Relaxed structures: SnMoO4

Superlattices of SnMoO4 and SnWO4 were built with (001) interfaces. Each has n planes of Mo and then n of W, and n was varied. Each stands free: its atoms and lattice relaxed, so the two kinds of layer share one in-plane lattice. The two pure crystals are given unstrained, in the same structure.

Sn2MoWO8 (Imm2), 1 + 1 superlattice, spin-polarized, relaxed in PBEsol (VASP) (doubtful):
{"group": "Imm2", "cell": {"a": 6.656, "b": 6.669, "c": 6.466}, "sites": [["Mo", "2b", 0, 0.5, 0.4978], ["O", "4c", 0.1905, 0.5, 0.2557], ["O", "4c", 0.2005, 0.5, 0.746], ["O", "4d", 0, 0.1889, 0.0149], ["O", "4d", 0, 0.1946, 0.4806], ["Sn", "2a", 0, 0, 0.7506], ["Sn", "2b", 0, 0.5, 0.0032], ["W", "2a", 0, 0, 0.2517]]}

Sn2MoWO8 (Pmm2), 2 + 2 superlattice, relaxed in PBEsol (VASP):
{"group": "Pmm2", "cell": {"a": 6.673, "b": 6.674, "c": 6.483}, "sites": [["Mo", "1b", 0, 0.5, 0.9986], ["Mo", "1d", 0.5, 0.5, 0.2495], ["O", "2e", 0.1867, 0, 0.981], ["O", "2e", 0.1993, 0, 0.5191], ["O", "2f", 0.3009, 0.5, 0.0183], ["O", "2f", 0.3098, 0.5, 0.4884], ["O", "2g", 0, 0.2984, 0.7604], ["O", "2g", 0, 0.3111, 0.2356], ["O", "2h", 0.5, 0.1884, 0.733], ["O", "2h", 0.5, 0.1969, 0.2749], ["Sn", "1a", 0, 0, 0.2456], ["Sn", "1b", 0, 0.5, 0.4941], ["Sn", "1c", 0.5, 0, 0.9975], ["Sn", "1d", 0.5, 0.5, 0.7472], ["W", "1a", 0, 0, 0.7501], ["W", "1c", 0.5, 0, 0.5003]]}

SnWO4 (I41md), relaxed in r2SCAN (VASP):
{"group": "I4_1md", "cell": {"a": 6.67, "c": 6.523}, "sites": [["O", "8b", 0, 0.1883, 0.0138], ["O", "8b", 0, 0.198, 0.4843], ["Sn", "4a", 0, 0, 0.7541], ["W", "4a", 0, 0, 0.2488]]}
